Relaxed structures: R-3c PrAlO3(11-20) on F-43m CdSe(110)

2 cells of PrAlO3(11-20) on 3 of CdSe(110), with [2-201] along [1-1-2]; the film is strained by +0.1% and −0.8% in the plane and +0.2% along its normal. The learned potential PET-MAD placed the film on the substrate, for up to three pairs of terminations. DFT then relaxed up to 6 Å on each side of the interface, with the rest of the substrate held and the rest of the film rigid, and the same atoms of each slab alone.

The interface (28 Al, 33 Cd, 84 O, 28 Pr and 33 Se atoms), relaxed in r2SCAN+rVV10:
206
Lattice="4.3211 6.1109 0 -8.6421 6.1109 0 0 0 56" pbc="T T F"
Se -2.155 1.693 7.119
Se -6.476 7.804 7.119
Se -2.155 7.804 7.119
Cd 0.005 0.479 7.85
Cd -4.316 6.59 7.85
Cd 0.005 6.59 7.85
Cd -2.156 3.071 9.343
Cd 2.165 3.071 9.343
Cd -2.156 9.182 9.343
Se -4.318 4.598 9.513
Se 0.003 4.598 9.513
Se -4.318 10.708 9.513
Se -2.156 1.574 11.58
Se -6.477 7.685 11.58
Se -2.156 7.685 11.58
Cd 0.005 0.041 11.669
Cd -4.316 6.152 11.669
Cd 0.005 6.152 11.669
Cd -2.16 3.055 13.775
Cd 2.16 3.055 13.775
Se -4.321 4.583 13.775
Se 0 4.583 13.775
Cd -2.16 9.166 13.775
Se -4.321 10.694 13.775
Cd 0 0 15.935
Se -2.161 1.528 15.935
Cd -4.321 6.111 15.935
Cd 0 6.111 15.935
Se -6.482 7.639 15.935
Se -2.161 7.639 15.935
Cd -2.16 3.055 18.096
Cd 2.16 3.055 18.096
Se -4.321 4.583 18.096
Se 0 4.583 18.096
Cd -2.16 9.166 18.096
Se -4.321 10.694 18.096
Cd 0 0 20.257
Se -2.16 1.528 20.257
Cd -4.321 6.111 20.257
Cd 0 6.111 20.257
Se -6.482 7.639 20.257
Se -2.161 7.639 20.257
Cd -2.16 3.055 22.417
Cd 2.16 3.055 22.417
Se -4.321 4.583 22.417
Se 0 4.583 22.417
Cd -2.16 9.166 22.417
Se -4.321 10.694 22.417
Cd -0.019 0.079 24.519
Se -2.159 7.625 24.512
Cd -4.288 6.065 24.593
Cd -0.009 6.109 24.575
Se -6.437 7.628 24.576
Se -2.205 1.565 24.658
Cd 2.177 3.17 26.634
Se -0.098 4.435 26.613
Cd -2.009 9.199 26.607
Se -4.218 10.689 26.637
Se -4.294 4.693 26.849
Cd -2.293 2.949 26.968
Cd -8.472 6.323 28.526
Cd -4.343 6.748 28.533
Se -1.872 7.511 28.57
Cd 0.085 5.738 28.873
Se -6.536 8.105 29.001
Se 2.143 7.47 29.1
O 0.2 4.168 30.56
O -4.05 6.911 30.738
O -4.345 11.931 30.674
O -0.15 9.078 30.754
Pr 0.066 1.934 31.596
Pr 2.269 4.941 31.576
O 0.031 6.52 31.588
Pr -2.061 8.009 31.569
O -4.194 9.482 31.584
Al 1.028 8.106 31.725
Pr -4.236 4.91 31.842
Al -0.857 4.911 31.846
Al -5.18 7.891 31.782
O -2.039 3.45 31.877
O -6.394 6.414 31.905
Al -3.286 11.091 31.86
O -6.468 8.924 32.746
O 2.317 7.059 32.759
O -2.119 5.867 32.875
O -2.028 10.112 32.889
O 0.067 4.365 33.264
O -4.327 7.399 33.317
O 0.208 8.598 33.316
O -4.193 11.61 33.299
O 0.088 1.887 34.142
O -4.233 4.939 34.278
Pr -2.057 3.415 34.404
Al 1.159 3.408 34.382
Pr -6.403 6.454 34.408
Al -3.162 6.477 34.424
Pr 0.099 6.485 34.421
Al 3.344 6.469 34.38
Pr -4.224 9.503 34.434
Al -0.971 9.504 34.429
O 2.252 4.936 34.582
O -2.06 7.988 34.607
O -2.059 5.538 35.646
O 2.25 7.398 35.617
O -6.388 8.585 35.614
O -2.079 10.44 35.651
O 0.091 3.976 35.854
O -4.22 7.054 35.88
O 0.089 8.934 35.88
O -4.229 12.014 35.861
O 0.092 6.466 36.862
O -4.229 9.521 36.862
Pr 0.094 1.882 37.09
Pr -4.227 4.938 37.09
Al -0.988 4.938 37.09
Pr 2.255 4.938 37.092
Al -5.309 7.993 37.09
Pr -2.066 7.994 37.092
Al 1.173 7.993 37.09
Al -3.148 11.049 37.09
O -2.068 3.41 37.317
O -6.389 6.465 37.317
O -1.991 5.837 38.392
O 2.175 7.096 38.394
O -6.312 8.893 38.392
O -2.146 10.151 38.394
O 0.17 4.311 38.462
O -4.151 7.366 38.462
O 0.014 8.622 38.46
O -4.307 11.678 38.46
O 0.092 1.883 39.536
O -4.229 4.938 39.536
Pr -2.066 3.41 39.766
Al 1.173 3.41 39.764
Pr -6.387 6.466 39.766
Al -3.148 6.466 39.764
Pr 0.094 6.465 39.764
Al 3.333 6.465 39.764
Pr -4.227 9.521 39.764
Al -0.988 9.521 39.764
O 2.253 4.937 39.991
O -2.068 7.993 39.991
O 0.014 4.039 41.133
O -2.146 5.568 41.068
O -4.307 7.095 41.133
O 2.33 7.365 41.066
O -6.467 8.624 41.068
O 0.17 8.894 41.136
O -1.991 10.42 41.066
O -4.151 11.95 41.136
O 0.092 6.466 42.21
O -4.229 9.521 42.21
Pr 0.094 1.882 42.438
Pr -4.227 4.938 42.438
Al -0.988 4.938 42.438
Pr 2.255 4.938 42.44
Al -5.309 7.993 42.438
Pr -2.066 7.994 42.44
Al 1.173 7.993 42.438
Al -3.148 11.049 42.438
O -2.068 3.41 42.665
O -6.389 6.465 42.665
O -2.07 5.86 43.674
O 2.252 7.07 43.675
O -6.391 8.916 43.674
O -2.069 10.126 43.675
O 0.093 4.32 43.875
O -4.228 7.375 43.875
O 0.091 8.615 43.874
O -4.23 11.67 43.874
O 0.089 1.885 44.989
O -4.232 4.94 44.989
Pr -2.066 3.413 45.113
Al 1.178 3.418 45.13
Pr -6.387 6.468 45.113
Al -3.143 6.473 45.13
Pr 0.093 6.467 45.144
Al 3.325 6.46 45.129
Pr -4.228 9.523 45.144
Al -0.996 9.516 45.129
O 2.253 4.939 45.282
O -2.068 7.994 45.282
O -2.015 5.567 46.258
O 2.193 7.364 46.255
O -6.336 8.622 46.258
O -2.128 10.419 46.255
O 0.118 4.073 46.696
O -4.203 7.128 46.696
O 0.063 8.866 46.7
O -4.258 11.921 46.7
Al -1.176 5.044 47.756
O 0.089 6.468 47.81
Al 1.357 7.894 47.755
Al -5.497 8.099 47.756
O -4.232 9.523 47.81
Al -2.964 10.949 47.755
Pr 0.093 1.886 47.935
Pr -4.228 4.942 47.935
Pr 2.252 4.943 47.863
Pr -2.069 7.998 47.863
O -2.067 3.411 47.989
O -6.388 6.467 47.989
O 1.984 2.872 48.862
O -2.337 5.928 48.862
O 2.518 7.008 48.86
O -1.803 10.064 48.86

The strained slab of R-3c PrAlO3(11-20) alone (28 Al, 84 O and 28 Pr atoms), relaxed in r2SCAN+rVV10:
140
Lattice="4.3211 6.1109 0 -8.6421 6.1109 0 0 0 32" pbc="T T F"
O 0.352 3.948 6.937
O 4.148 5.925 6.937
O -3.969 7.003 6.937
O -0.173 8.981 6.937
O 0.09 6.464 7.813
O -4.231 9.52 7.812
Pr 0.09 1.881 7.944
Pr -4.231 4.937 7.944
Pr 2.25 4.937 7.879
Pr -2.071 7.992 7.879
O -2.071 3.409 8.019
Al -0.796 4.836 8.022
O -6.392 6.465 8.02
Al -5.117 7.891 8.022
Al 0.976 8.093 8.022
Al -3.345 11.149 8.022
O -2.112 5.827 9.059
O 2.292 7.102 9.059
O -6.433 8.883 9.059
O -2.03 10.157 9.059
O 0.015 4.335 9.547
O -4.306 7.39 9.547
O 0.165 8.594 9.546
O -4.157 11.649 9.546
O 0.09 1.881 10.453
O -4.231 4.937 10.453
Pr -2.071 3.409 10.62
Al 1.158 3.403 10.643
Pr -6.392 6.464 10.62
Al -3.163 6.458 10.643
Al 3.342 6.471 10.643
Al -0.979 9.527 10.643
Pr 0.09 6.465 10.662
Pr -4.231 9.52 10.662
O 2.25 4.937 10.795
O -2.071 7.992 10.795
O -2.059 5.535 11.866
O 2.239 7.393 11.867
O -6.38 8.591 11.866
O -2.083 10.449 11.866
O 0.102 3.987 12.108
O -4.218 7.043 12.108
O 0.077 8.942 12.107
O -4.244 11.998 12.107
O 0.088 6.465 13.097
O -4.233 9.521 13.097
Pr 0.091 1.881 13.325
Pr -4.23 4.937 13.325
Al -0.991 4.937 13.325
Pr 2.252 4.937 13.327
Al -5.312 7.992 13.325
Pr -2.069 7.993 13.327
Al 1.169 7.993 13.325
Al -3.152 11.048 13.325
O -2.071 3.409 13.552
O -6.392 6.464 13.552
O -1.995 5.837 14.627
O 2.172 7.095 14.629
O -6.316 8.892 14.627
O -2.149 10.151 14.629
O 0.167 4.31 14.697
O -4.154 7.366 14.697
O 0.011 8.622 14.694
O -4.31 11.677 14.694
O 0.088 1.882 15.771
O -4.233 4.937 15.771
Pr -2.069 3.41 16.001
Al 1.169 3.409 15.999
Pr -6.39 6.465 16.001
Al -3.152 6.465 15.999
Pr 0.091 6.465 15.999
Al 3.33 6.465 15.999
Pr -4.231 9.52 15.999
Al -0.991 9.52 15.999
O 2.25 4.937 16.226
O -2.071 7.992 16.226
O -2.149 5.567 17.303
O 2.326 7.364 17.301
O -6.47 8.623 17.303
O -1.995 10.42 17.301
O 0.011 4.038 17.368
O -4.31 7.094 17.368
O 0.166 8.893 17.371
O -4.154 11.949 17.371
O 0.088 6.465 18.445
O -4.233 9.521 18.445
Pr 0.091 1.881 18.673
Pr -4.23 4.937 18.673
Al -0.991 4.937 18.673
Pr 2.252 4.937 18.674
Al -5.312 7.992 18.673
Pr -2.069 7.993 18.674
Al 1.169 7.993 18.673
Al -3.152 11.048 18.673
O -2.071 3.409 18.899
O -6.392 6.464 18.899
O -2.073 5.86 19.909
O 2.249 7.069 19.91
O -6.394 8.915 19.909
O -2.072 10.125 19.91
O 0.089 4.319 20.11
O -4.232 7.375 20.11
O 0.088 8.614 20.108
O -4.233 11.669 20.108
O 0.086 1.884 21.224
O -4.236 4.939 21.224
Pr -2.069 3.412 21.348
Pr -6.39 6.467 21.348
Al 1.174 3.417 21.365
Al -3.147 6.473 21.365
Pr 0.09 6.466 21.379
Al 3.322 6.46 21.364
Pr -4.231 9.522 21.379
Al -0.999 9.515 21.364
O 2.25 4.938 21.517
O -2.071 7.993 21.517
O -2.018 5.566 22.492
O 2.19 7.363 22.49
O -6.339 8.622 22.492
O -2.131 10.419 22.49
O 0.115 4.072 22.931
O -4.207 7.128 22.931
O 0.06 8.865 22.935
O -4.261 11.921 22.935
Al -1.179 5.043 23.991
O 0.085 6.467 24.044
Al 1.353 7.893 23.99
Al -5.501 8.098 23.991
O -4.236 9.522 24.044
Al -2.968 10.949 23.99
Pr 2.249 4.942 24.098
Pr -2.072 7.997 24.098
Pr 0.09 1.885 24.17
O -2.071 3.411 24.224
Pr -4.231 4.941 24.17
O -6.391 6.466 24.224
O 1.981 2.872 25.097
O -2.34 5.927 25.097
O 2.514 7.007 25.095
O -1.807 10.063 25.095

The interface (28 Al, 33 Cd, 84 O, 28 Pr and 33 Se atoms), relaxed in r2SCAN+rVV10:
206
Lattice="4.3211 6.1109 0 -8.6421 6.1109 0 0 0 56" pbc="T T F"
Se -2.155 1.693 7.117
Se -6.476 7.804 7.117
Se -2.155 7.804 7.117
Cd 0.005 0.479 7.849
Cd -4.316 6.59 7.849
Cd 0.005 6.59 7.849
Cd -2.156 3.071 9.342
Cd 2.165 3.071 9.342
Cd -2.156 9.182 9.342
Se -4.318 4.598 9.512
Se 0.003 4.598 9.512
Se -4.318 10.708 9.512
Se -2.156 1.574 11.579
Se -6.477 7.685 11.579
Se -2.156 7.685 11.579
Cd 0.005 0.041 11.668
Cd -4.316 6.152 11.668
Cd 0.005 6.152 11.668
Cd -2.16 3.055 13.774
Cd 2.16 3.055 13.774
Se -4.321 4.583 13.774
Se 0 4.583 13.774
Cd -2.16 9.166 13.774
Se -4.321 10.694 13.774
Cd 0 0 15.934
Se -2.161 1.528 15.934
Cd -4.321 6.111 15.934
Cd 0 6.111 15.934
Se -6.482 7.639 15.934
Se -2.161 7.639 15.934
Cd -2.16 3.055 18.095
Cd 2.16 3.055 18.095
Se -4.321 4.583 18.095
Se 0 4.583 18.095
Cd -2.16 9.166 18.095
Se -4.321 10.694 18.095
Cd 0 0 20.256
Se -2.16 1.528 20.256
Cd -4.321 6.111 20.256
Cd 0 6.111 20.256
Se -6.482 7.639 20.256
Se -2.161 7.639 20.256
Cd -2.16 3.055 22.416
Cd 2.16 3.055 22.416
Se -4.321 4.583 22.416
Se 0 4.583 22.416
Cd -2.16 9.166 22.416
Se -4.321 10.694 22.416
Cd -0.06 0.145 24.472
Cd 0.002 6.184 24.499
Se -6.42 7.541 24.462
Se -2.185 7.618 24.547
Se -2.209 1.646 24.712
Cd -4.26 5.946 24.731
Cd 1.995 3.268 26.333
Se -4.287 10.501 26.327
Cd -2.006 9.195 26.644
Se -0.221 4.649 26.651
Se -4.241 4.635 27.075
Cd -2.131 2.844 27.183
Se -6.976 7.953 28.444
Cd -4.003 11.864 28.443
Cd -0.207 6.314 28.66
Cd -4.735 6.785 28.797
Se -2.373 7.955 28.941
Se 2.371 7.038 29.063
O -7.609 5.689 30.575
O -3.449 2.889 30.712
O -0.96 5.817 30.655
O -5.359 9.039 30.772
O -5.013 6.332 31.198
Pr 1.282 1.891 31.484
O -0.765 3.324 31.481
Pr -2.982 4.917 31.645
Al -2.108 2.016 31.689
Pr 3.416 4.995 31.706
Pr -0.897 7.997 31.701
Al -6.378 5.054 31.769
Al -4.243 8.095 31.812
Al 0.065 4.969 31.858
O 1.274 6.448 31.936
O -2.962 9.507 31.952
O -0.798 1.205 32.943
O 1.279 4.023 32.896
O -3.099 7.081 32.911
O -5.095 4.328 32.959
O -7.175 5.948 33.105
O -2.873 2.789 33.191
O -0.948 5.494 33.238
O -5.251 8.489 33.258
O -5.144 11.022 34.13
O -0.881 8.001 34.158
Al 0.204 0.383 34.367
Al -4.123 3.429 34.397
Pr -0.854 3.352 34.406
Al 2.352 3.41 34.393
Al -1.979 6.479 34.413
Pr 1.268 6.511 34.413
Pr -3.057 9.538 34.427
Pr -5.18 6.437 34.452
O 1.197 1.951 34.675
O -3.109 4.995 34.655
O -1.004 0.982 35.718
O -5.318 4.045 35.733
O 1.338 4.389 35.662
O -7.455 5.593 35.733
O -3.004 7.43 35.675
O -3.155 2.536 35.766
O -0.857 5.897 35.826
O -5.177 8.945 35.829
O -0.885 3.425 36.86
O -5.206 6.48 36.86
Al -1.966 1.897 37.088
Pr 1.273 1.897 37.09
Al -6.287 4.953 37.088
Pr -3.048 4.953 37.09
Al 0.195 4.953 37.088
Pr 3.434 4.953 37.088
Al -4.126 8.009 37.088
Pr -0.887 8.008 37.088
O 1.275 6.481 37.315
O -3.046 9.537 37.315
O -2.968 2.795 38.392
O 1.198 4.053 38.39
O -7.289 5.85 38.392
O -3.123 7.109 38.39
O -0.807 1.268 38.457
O -5.128 4.324 38.457
O -0.963 5.58 38.46
O -5.284 8.635 38.46
O 3.436 4.953 39.534
O -0.885 8.008 39.534
Al 0.195 0.37 39.762
Al -4.126 3.425 39.762
Pr -0.887 3.425 39.762
Al 2.355 3.425 39.762
Pr -5.208 6.481 39.762
Al -1.966 6.481 39.762
Pr 1.273 6.48 39.763
Pr -3.048 9.536 39.763
O 1.275 1.898 39.989
O -3.046 4.953 39.989
O -0.963 0.997 41.134
O -3.123 2.526 41.063
O -5.284 4.052 41.134
O 1.353 4.322 41.065
O -7.444 5.581 41.063
O -0.807 5.852 41.131
O -2.968 7.378 41.065
O -5.128 8.907 41.131
O -0.885 3.425 42.207
O -5.206 6.48 42.207
Al -1.966 1.897 42.436
Pr 1.273 1.897 42.437
Al -6.287 4.953 42.436
Pr -3.048 4.953 42.437
Al 0.195 4.953 42.435
Pr 3.434 4.953 42.435
Al -4.126 8.009 42.435
Pr -0.887 8.008 42.435
O 1.275 6.481 42.662
O -3.046 9.537 42.662
O -3.025 2.801 43.705
O -0.977 5.619 43.75
O -7.346 5.856 43.705
O -5.298 8.675 43.75
O -0.848 1.284 43.837
O 1.182 4.083 43.793
O -5.169 4.34 43.837
O -3.139 7.138 43.793
O 3.392 4.985 44.962
O -0.929 8.04 44.962
Al 0.194 0.38 45.13
Al -4.127 3.435 45.13
Pr -0.878 3.422 45.142
Al 2.349 3.42 45.129
Pr -5.199 6.478 45.142
Al -1.972 6.475 45.129
Pr 1.299 6.451 45.103
Pr -3.022 9.507 45.103
O 1.292 1.884 45.304
O -3.029 4.94 45.304
O -3.036 2.503 46.304
O -7.357 5.558 46.304
O -0.75 5.783 46.333
O -5.071 8.839 46.333
O -0.886 1.049 46.614
O -5.207 4.104 46.614
O 1.33 4.23 46.579
O -2.991 7.285 46.579
Al -2.115 1.955 47.758
O -0.79 3.36 47.845
Al -6.436 5.01 47.758
Al 0.08 5.073 47.766
O -5.111 6.415 47.845
Al -4.241 8.129 47.766
Pr 1.312 1.866 47.871
Pr -3.009 4.922 47.871
Pr 3.467 4.922 47.912
Pr -0.854 7.977 47.912
O 1.416 6.373 48.076
O -2.905 9.428 48.076
O -3.293 2.859 48.843
O -7.614 5.915 48.843
O -1.163 5.882 48.86
O -5.484 8.938 48.86

The strained slab of R-3c PrAlO3(11-20) alone (28 Al, 84 O and 28 Pr atoms), relaxed in r2SCAN+rVV10:
140
Lattice="4.3211 6.1109 0 -8.6421 6.1109 0 0 0 32" pbc="T T F"
O -3.353 2.84 6.93
O -7.674 5.896 6.93
O -1.15 5.942 6.951
O -5.471 8.998 6.951
O -0.738 3.318 7.674
O -5.059 6.374 7.674
Pr 1.284 1.89 7.886
Pr -3.037 4.946 7.886
Pr 3.439 4.953 7.921
Pr -0.882 8.009 7.921
Al -2.101 2.058 8.005
Al 0.009 5.023 8.015
Al -6.422 5.113 8.005
O 1.35 6.435 7.991
Al -4.312 8.079 8.015
O -2.971 9.491 7.991
O -0.842 1.214 9.207
O 1.236 4.109 9.174
O -5.163 4.27 9.207
O -3.086 7.164 9.174
O -2.892 2.798 9.443
O -7.213 5.854 9.443
O -0.929 5.524 9.475
O -5.25 8.579 9.475
O 3.462 4.938 10.396
O -0.86 7.993 10.396
Al 0.176 0.378 10.642
Al -4.145 3.434 10.642
Al 2.339 3.448 10.642
Al -1.982 6.504 10.642
Pr 1.268 6.496 10.619
Pr -3.053 9.551 10.619
Pr -0.858 3.402 10.664
Pr -5.179 6.457 10.664
O 1.195 1.959 10.859
O -3.127 5.014 10.859
O 1.318 4.39 11.915
O -3.004 7.446 11.915
O -1.017 1.008 11.962
O -3.168 2.561 12.013
O -5.338 4.063 11.962
O -7.489 5.617 12.013
O -0.874 5.893 12.063
O -5.195 8.948 12.063
O -0.896 3.437 13.097
O -5.218 6.492 13.097
Al -1.977 1.909 13.326
Pr 1.261 1.909 13.327
Al -6.298 4.965 13.326
Pr -3.06 4.965 13.327
Al 0.183 4.965 13.325
Pr 3.422 4.965 13.325
Al -4.138 8.021 13.325
Pr -0.899 8.02 13.325
O 1.263 6.493 13.552
O -3.058 9.548 13.552
O -2.98 2.807 14.629
O 1.187 4.065 14.627
O -7.301 5.862 14.629
O -3.135 7.121 14.627
O -0.819 1.28 14.695
O -5.14 4.336 14.695
O -0.975 5.592 14.697
O -5.296 8.647 14.697
O 3.425 4.965 15.771
O -0.896 8.02 15.771
Al 0.183 0.382 15.999
Al -4.138 3.437 15.999
Pr -0.899 3.437 15.999
Al 2.344 3.437 15.999
Pr -5.22 6.493 15.999
Al -1.977 6.492 15.999
Pr 1.261 6.492 16.001
Pr -3.06 9.548 16.001
O 1.263 1.91 16.226
O -3.058 4.965 16.226
O -3.135 2.538 17.301
O 1.341 4.334 17.303
O -7.456 5.593 17.301
O -2.98 7.39 17.303
O -0.975 1.008 17.371
O -5.296 4.064 17.371
O -0.819 5.864 17.369
O -5.14 8.919 17.369
O -0.896 3.437 18.445
O -5.218 6.492 18.445
Al -1.977 1.909 18.673
Pr 1.261 1.909 18.675
Al -6.298 4.965 18.673
Pr -3.06 4.965 18.675
Al 0.183 4.965 18.673
Pr 3.422 4.965 18.673
Al -4.138 8.021 18.673
Pr -0.899 8.02 18.673
O 1.263 6.493 18.9
O -3.058 9.548 18.9
O -3.037 2.813 19.942
O -7.358 5.868 19.942
O 1.171 4.095 20.031
O -0.989 5.631 19.987
O -3.15 7.15 20.031
O -5.31 8.687 19.987
O -0.859 1.296 20.075
O -5.18 4.352 20.075
O 3.381 4.997 21.199
O -0.94 8.052 21.199
Pr 1.288 6.463 21.34
Pr -3.033 9.518 21.34
Al 0.183 0.392 21.368
Al -4.138 3.447 21.368
Pr -0.889 3.434 21.38
Al 2.338 3.432 21.367
Pr -5.211 6.49 21.38
Al -1.983 6.487 21.367
O 1.281 1.896 21.542
O -3.04 4.952 21.542
O -3.047 2.514 22.541
O -7.368 5.57 22.541
O -0.762 5.795 22.57
O -5.083 8.851 22.57
O 1.318 4.242 22.817
O -3.003 7.297 22.817
O -0.898 1.061 22.852
O -5.219 4.116 22.852
Al -2.126 1.967 23.995
Al -6.447 5.022 23.995
Al 0.068 5.085 24.003
Al -4.253 8.141 24.003
Pr 1.301 1.878 24.109
O -0.802 3.372 24.082
Pr -3.02 4.934 24.109
Pr 3.456 4.934 24.149
O -5.123 6.427 24.082
Pr -0.865 7.989 24.149
O 1.404 6.385 24.314
O -2.917 9.44 24.314
O -3.305 2.871 25.08
O -7.626 5.926 25.08
O -1.175 5.894 25.098
O -5.495 8.949 25.098
